Relaxed structures: Ta2Ru5As

Films of Ta2Ru5As with (100) faces were cut to different thicknesses. Each has the bulk's composition, and bare surfaces. Indices refer to the conventional cell of the ordered crystal (Pbam). The in-plane lattice was held at the bulk's, and all atoms relaxed.

Ta2Ru5As (Pbam), relaxed in PBEsol:
{"group": "Pbam", "cell": {"a": 5.398, "b": 10.588, "c": 4.018}, "sites": [["As", "2d", 0, 0.5, 0.5], ["Ru", "2b", 0, 0, 0.5], ["Ru", "4g", 0.1785, 0.3939, 0], ["Ru", "4h", 0.08, 0.7506, 0.5], ["Ta", "4g", 0.1651, 0.1432, 0]]}

Ta2Ru5As (Pbam), relaxed in r2SCAN+D3(BJ)-ATM:
{"group": "Pbam", "cell": {"a": 5.412, "b": 10.596, "c": 4.033}, "sites": [["As", "2d", 0, 0.5, 0.5], ["Ru", "2b", 0, 0, 0.5], ["Ru", "4g", 0.178, 0.3941, 0], ["Ru", "4h", 0.0815, 0.7495, 0.5], ["Ta", "4g", 0.1642, 0.1433, 0]]}

The (100) surface of Ta2Ru5As (Pbam), 5.4 Å film, relaxed in r2SCAN:
16
Lattice="10.6199 0 0 0 4.04 0 0 0 17.6262" pbc="T T F"
Ru 4.042 0 6.7
Ta 1.453 0 6.845
Ru 8.024 2.02 7.069
As 5.384 2.02 7.252
Ru 0.001 2.02 7.629
Ru 2.682 2.02 7.978
Ru 6.476 0 8.341
Ta 9.109 0 8.292
Ru 1.166 0 9.285
Ta 3.799 0 9.334
Ru 7.992 2.02 9.648
Ru 5.311 2.02 9.997
As 0.074 2.02 10.374
Ru 2.714 2.02 10.557
Ta 6.762 0 10.781
Ru 9.352 0 10.926

The (100) surface of Ta2Ru5As (Pbam), 5.4 Å film, relaxed in PBEsol:
16
Lattice="10.5878 0 0 0 4.0176 0 0 0 17.6262" pbc="T T F"
Ru 4.034 0 6.714
Ta 1.451 0 6.841
Ru 7.978 2.009 7.075
As 5.365 2.009 7.264
Ru 0.008 2.009 7.636
Ru 2.675 2.009 7.989
Ru 6.457 0 8.342
Ta 9.089 0 8.277
Ru 1.164 0 9.284
Ta 3.795 0 9.349
Ru 7.969 2.009 9.638
Ru 5.302 2.009 9.99
As 0.071 2.009 10.362
Ru 2.684 2.009 10.551
Ta 6.745 0 10.785
Ru 9.328 0 10.912

The (100) surface of Ta2Ru5As (Pbam), 5.4 Å film, relaxed in r2SCAN+D3(BJ)-ATM:
16
Lattice="10.5959 0 0 0 4.0332 0 0 0 17.6262" pbc="T T F"
Ru 4.035 0 6.699
Ta 1.449 0 6.843
Ru 8 2.017 7.067
As 5.371 2.017 7.257
Ru 0.001 2.017 7.628
Ru 2.679 2.017 7.98
Ru 6.461 0 8.343
Ta 9.089 0 8.29
Ru 1.163 0 9.283
Ta 3.791 0 9.336
Ru 7.977 2.017 9.646
Ru 5.299 2.017 9.998
As 0.073 2.017 10.369
Ru 2.702 2.017 10.559
Ta 6.747 0 10.784
Ru 9.333 0 10.927

The (100) surface of Ta2Ru5As (Pbam), 8.1 Å film, relaxed in r2SCAN:
24
Lattice="10.6199 0 0 0 4.04 0 0 0 20.3254" pbc="T T F"
Ta 1.542 0 6.748
Ru 4.122 0 6.692
Ru 8.012 2.02 7.119
As 5.405 2.02 7.429
Ru 10.618 2.02 7.487
Ru 2.651 2.02 7.849
Ta 9.07 0 8.302
Ru 6.478 0 8.463
Ru 1.116 0 9.222
Ta 3.821 0 9.269
Ru 7.977 2.02 9.756
As 0 2.02 10.163
Ru 5.31 2.02 10.163
Ru 2.643 2.02 10.57
Ta 6.799 0 11.056
Ru 9.503 0 11.104
Ru 4.142 0 11.862
Ta 1.55 0 12.024
Ru 7.969 2.02 12.476
Ru 0.002 2.02 12.838
As 5.214 2.02 12.896
Ru 2.608 2.02 13.206
Ru 6.498 0 13.634
Ta 9.078 0 13.577

The (100) surface of Ta2Ru5As (Pbam), 8.1 Å film, relaxed in PBEsol:
24
Lattice="10.5878 0 0 0 4.0176 0 0 0 20.3254" pbc="T T F"
Ru 4.11 0 6.706
Ta 1.522 0 6.759
Ru 7.958 2.009 7.132
As 5.38 2.009 7.435
Ru 10.586 2.009 7.518
Ru 2.637 2.009 7.866
Ta 9.046 0 8.295
Ru 6.454 0 8.463
Ru 1.117 0 9.233
Ta 3.807 0 9.271
Ru 7.949 2.009 9.746
As 0 2.009 10.163
Ru 5.294 2.009 10.163
Ru 2.638 2.009 10.579
Ta 6.78 0 11.054
Ru 9.471 0 11.093
Ru 4.134 0 11.862
Ta 1.542 0 12.03
Ru 7.951 2.009 12.459
Ru 0.001 2.009 12.807
As 5.207 2.009 12.89
Ru 2.63 2.009 13.193
Ru 6.477 0 13.619
Ta 9.065 0 13.566

The (100) surface of Ta2Ru5As (Pbam), 8.1 Å film, relaxed in r2SCAN+D3(BJ)-ATM:
24
Lattice="10.5959 0 0 0 4.0332 0 0 0 20.3254" pbc="T T F"
Ru 4.116 0 6.694
Ta 1.533 0 6.753
Ru 7.985 2.017 7.112
As 5.39 2.017 7.439
Ru 10.594 2.017 7.499
Ru 2.648 2.017 7.858
Ta 9.05 0 8.298
Ru 6.463 0 8.466
Ru 1.116 0 9.226
Ta 3.811 0 9.272
Ru 7.964 2.017 9.749
As 0 2.017 10.163
Ru 5.298 2.017 10.163
Ru 2.632 2.017 10.576
Ta 6.784 0 11.054
Ru 9.48 0 11.099
Ru 4.133 0 11.859
Ta 1.546 0 12.027
Ru 7.948 2.017 12.467
Ru 0.001 2.017 12.827
As 5.205 2.017 12.886
Ru 2.611 2.017 13.213
Ru 6.48 0 13.632
Ta 9.063 0 13.572

The (100) surface of Ta2Ru5As (Pbam), 10.8 Å film, relaxed in r2SCAN:
32
Lattice="10.6199 0 0 0 4.04 0 0 0 23.0246" pbc="T T F"
Ta 1.507 0 6.739
Ru 4.1 0 6.684
Ru 8.015 2.02 7.111
As 5.398 2.02 7.402
Ru 10.602 2.02 7.47
Ru 2.626 2.02 7.842
Ta 9.079 0 8.327
Ru 6.479 0 8.444
Ru 1.106 0 9.203
Ta 3.813 0 9.236
Ru 7.982 2.02 9.739
Ru 5.291 2.02 10.123
As 0.007 2.02 10.233
Ru 2.641 2.02 10.558
Ta 6.827 0 11.016
Ru 9.483 0 11.124
Ru 4.173 0 11.901
Ta 1.517 0 12.009
Ru 7.951 2.02 12.467
As 5.317 2.02 12.792
Ru 10.601 2.02 12.902
Ru 2.672 2.02 13.286
Ru 6.416 0 13.822
Ta 9.123 0 13.789
Ru 1.169 0 14.58
Ta 3.769 0 14.697
Ru 7.936 2.02 15.182
As 0.088 2.02 15.623
Ru 5.292 2.02 15.555
Ru 2.706 2.02 15.914
Ta 6.817 0 16.286
Ru 9.41 0 16.341

The (100) surface of Ta2Ru5As (Pbam), 10.8 Å film, relaxed in PBEsol:
32
Lattice="10.5878 0 0 0 4.0176 0 0 0 23.0246" pbc="T T F"
Ru 4.095 0 6.707
Ta 1.498 0 6.753
Ru 7.966 2.009 7.13
As 5.379 2.009 7.417
Ru 10.572 2.009 7.507
Ru 2.618 2.009 7.864
Ta 9.057 0 8.327
Ru 6.456 0 8.455
Ru 1.111 0 9.216
Ta 3.804 0 9.252
Ru 7.956 2.009 9.738
Ru 5.282 2.009 10.139
As 0.006 2.009 10.228
Ru 2.64 2.009 10.57
Ta 6.807 0 11.023
Ru 9.456 0 11.119
Ru 4.162 0 11.905
Ta 1.513 0 12.002
Ru 7.934 2.009 12.455
As 5.3 2.009 12.797
Ru 10.576 2.009 12.886
Ru 2.662 2.009 13.286
Ru 6.405 0 13.808
Ta 9.098 0 13.773
Ru 1.162 0 14.569
Ta 3.763 0 14.698
Ru 7.912 2.009 15.161
Ru 5.278 2.009 15.518
As 0.085 2.009 15.607
Ru 2.672 2.009 15.895
Ta 6.792 0 16.272
Ru 9.389 0 16.318

The (100) surface of Ta2Ru5As (Pbam), 10.8 Å film, relaxed in r2SCAN+D3(BJ)-ATM:
32
Lattice="10.5959 0 0 0 4.0332 0 0 0 23.0246" pbc="T T F"
Ta 1.499 0 6.746
Ru 4.094 0 6.688
Ru 7.991 2.017 7.109
As 5.383 2.017 7.413
Ru 10.579 2.017 7.485
Ru 2.624 2.017 7.854
Ta 9.06 0 8.329
Ru 6.464 0 8.449
Ru 1.106 0 9.211
Ta 3.805 0 9.242
Ru 7.968 2.017 9.738
Ru 5.28 2.017 10.124
As 0.009 2.017 10.239
Ru 2.633 2.017 10.565
Ta 6.811 0 11.017
Ru 9.462 0 11.124
Ru 4.164 0 11.9
Ta 1.513 0 12.008
Ru 7.931 2.017 12.459
As 5.307 2.017 12.786
Ru 10.577 2.017 12.901
Ru 2.67 2.017 13.287
Ru 6.403 0 13.814
Ta 9.103 0 13.783
Ru 1.166 0 14.575
Ta 3.762 0 14.696
Ru 7.922 2.017 15.171
Ru 5.281 2.017 15.54
As 0.085 2.017 15.611
Ru 2.693 2.017 15.916
Ta 6.797 0 16.279
Ru 9.391 0 16.336

The (100) surface of Ta2Ru5As (Pbam), 13.5 Å film, relaxed in r2SCAN:
40
Lattice="10.6199 0 0 0 4.04 0 0 0 25.7239" pbc="T T F"
Ta 1.516 0 6.736
Ru 4.109 0 6.684
Ru 8 2.02 7.094
As 5.397 2.02 7.414
Ru 10.609 2.02 7.462
Ru 2.631 2.02 7.849
Ta 9.078 0 8.306
Ru 6.485 0 8.444
Ru 1.107 0 9.201
Ta 3.824 0 9.24
Ru 7.987 2.02 9.72
Ru 5.297 2.02 10.118
As -0.001 2.02 10.208
Ru 2.655 2.02 10.554
Ta 6.82 0 11.03
Ru 9.486 0 11.11
Ru 4.186 0 11.887
Ta 1.537 0 11.983
Ru 7.954 2.02 12.44
Ru 0 2.02 12.862
As 5.31 2.02 12.862
Ru 2.666 2.02 13.284
Ta 9.083 0 13.741
Ru 6.434 0 13.837
Ru 1.134 0 14.614
Ta 3.8 0 14.694
Ru 7.965 2.02 15.17
As 0.001 2.02 15.516
Ru 5.323 2.02 15.606
Ru 2.633 2.02 16.004
Ta 6.796 0 16.484
Ru 9.513 0 16.523
Ru 4.135 0 17.28
Ta 1.542 0 17.418
Ru 7.989 2.02 17.875
Ru 0.011 2.02 18.262
As 5.223 2.02 18.31
Ru 2.62 2.02 18.63
Ru 6.511 0 19.04
Ta 9.103 0 18.988

The (100) surface of Ta2Ru5As (Pbam), 13.5 Å film, relaxed in PBEsol:
40
Lattice="10.5878 0 0 0 4.0176 0 0 0 25.7239" pbc="T T F"
Ru 4.097 0 6.712
Ta 1.499 0 6.756
Ru 7.944 2.009 7.119
As 5.372 2.009 7.436
Ru 10.575 2.009 7.51
Ru 2.617 2.009 7.875
Ta 9.054 0 8.309
Ru 6.46 0 8.461
Ru 1.109 0 9.222
Ta 3.811 0 9.259
Ru 7.963 2.009 9.725
Ru 5.288 2.009 10.141
As -0.001 2.009 10.214
Ru 2.653 2.009 10.57
Ta 6.801 0 11.041
Ru 9.458 0 11.114
Ru 4.172 0 11.893
Ta 1.529 0 11.988
Ru 7.932 2.009 12.437
Ru 0 2.009 12.862
As 5.294 2.009 12.862
Ru 2.656 2.009 13.287
Ta 9.058 0 13.736
Ru 6.416 0 13.831
Ru 1.13 0 14.61
Ta 3.787 0 14.683
Ru 7.935 2.009 15.154
As 0.001 2.009 15.51
Ru 5.3 2.009 15.583
Ru 2.625 2.009 15.999
Ta 6.777 0 16.465
Ru 9.478 0 16.502
Ru 4.128 0 17.263
Ta 1.534 0 17.415
Ru 7.971 2.009 17.849
Ru 0.013 2.009 18.214
As 5.216 2.009 18.288
Ru 2.644 2.009 18.605
Ru 6.491 0 19.012
Ta 9.089 0 18.968

The (100) surface of Ta2Ru5As (Pbam), 13.5 Å film, relaxed in r2SCAN+D3(BJ)-ATM:
40
Lattice="10.5959 0 0 0 4.0332 0 0 0 25.7239" pbc="T T F"
Ta 1.506 0 6.745
Ru 4.1 0 6.693
Ru 7.976 2.017 7.096
As 5.382 2.017 7.427
Ru 10.584 2.017 7.48
Ru 2.626 2.017 7.862
Ta 9.058 0 8.31
Ru 6.469 0 8.452
Ru 1.106 0 9.212
Ta 3.815 0 9.249
Ru 7.975 2.017 9.721
Ru 5.288 2.017 10.127
As 0.001 2.017 10.217
Ru 2.648 2.017 10.563
Ta 6.805 0 11.034
Ru 9.465 0 11.113
Ru 4.177 0 11.89
Ta 1.533 0 11.986
Ru 7.932 2.017 12.437
Ru 0 2.017 12.862
As 5.298 2.017 12.862
Ru 2.664 2.017 13.287
Ta 9.063 0 13.738
Ru 6.419 0 13.834
Ru 1.131 0 14.611
Ta 3.791 0 14.69
Ru 7.948 2.017 15.161
As 10.594 2.017 15.507
Ru 5.308 2.017 15.597
Ru 2.621 2.017 16.003
Ta 6.781 0 16.475
Ru 9.49 0 16.512
Ru 4.127 0 17.272
Ta 1.538 0 17.414
Ru 7.97 2.017 17.862
Ru 0.012 2.017 18.243
As 5.214 2.017 18.297
Ru 2.62 2.017 18.627
Ru 6.496 0 19.031
Ta 9.09 0 18.978
